Relaxed surfaces of Sc3SbTe2 (Immm)

Miller indices refer to the conventional cell with roughly a = 4.2 Å, b = 5.9 Å, c = 12.6 Å. A slab's termination, or an adsorbate's site, needn't be the most stable one. Unless it was free, the lattice is the bulk crystal's, which may come from another functional.

A (107) slab (7 Sb, 21 Sc and 14 Te atoms), relaxed in r2SCAN+rVV10:
42
Lattice="5.846 0 0 -2.923 15.7965 0 0 0 26.9602" pbc="T T F"
Te 0 6.23 7.304
Sc 2.923 6.451 7.807
Sb 2.923 9.108 8.413
Te 0 2.257 8.871
Sc 0 8.729 8.86
Sc 2.923 2.416 9.411
Te 0 11.56 9.547
Sc 0 5.011 10.024
Sc 2.923 11.39 10.058
Sb 2.923 5.059 10.216
Te 2.923 14.224 10.61
Sc 0 14.089 10.942
Sc 2.923 7.777 11.103
Te 0 7.63 11.462
Sc 0 1.221 11.617
Sb 2.923 1.053 11.828
Sc 0 10.433 12.376
Te 2.923 10.299 12.632
Sc 2.923 3.805 12.76
Te 0 3.872 12.933
Sb 0 13.098 13.48
Sc 2.923 13.098 13.48
Te 2.923 6.528 14.027
Sc 0 6.595 14.201
Te 0 0.101 14.329
Sc 0 15.764 14.585
Sb 0 9.347 15.132
Sc 2.923 9.179 15.344
Te 2.923 2.77 15.498
Sc 0 2.623 15.857
Sc 0 12.107 16.018
Te 2.923 11.973 16.35
Sb 0 5.341 16.744
Sc 2.923 5.388 16.937
Sc 2.923 14.806 16.903
Te 0 14.637 17.413
Sc 0 7.984 17.549
Sc 2.923 1.671 18.1
Te 2.923 8.143 18.089
Sb 0 1.292 18.547
Sc 0 3.949 19.154
Te 2.923 4.17 19.656

A (101) slab (4 Sb, 12 Sc and 8 Te atoms), relaxed in r2SCAN+rVV10:
24
Lattice="5.846 0 0 -2.923 6.5707 0 0 0 29.3934" pbc="T T F"
Te 0 1.257 7.335
Sc 2.923 1.092 7.853
Sb 0 5.071 8.63
Sc 2.923 5.441 8.989
Sc 0 2.605 10.031
Te 2.923 2.684 10.146
Sc 0 6.497 11.261
Te 0 0.058 11.56
Sb 0 3.941 12.64
Sc 2.923 3.921 12.755
Te 2.923 1.263 14.015
Sc 0 1.492 14.151
Sc 0 5.107 15.242
Te 2.923 5.335 15.379
Sc 2.923 2.677 16.638
Sb 0 2.657 16.753
Te 0 6.541 17.834
Sc 0 0.102 18.133
Te 2.923 3.914 19.247
Sc 0 3.994 19.362
Sc 2.923 1.157 20.404
Sb 0 1.527 20.763
Sc 2.923 5.507 21.54
Te 0 5.341 22.058
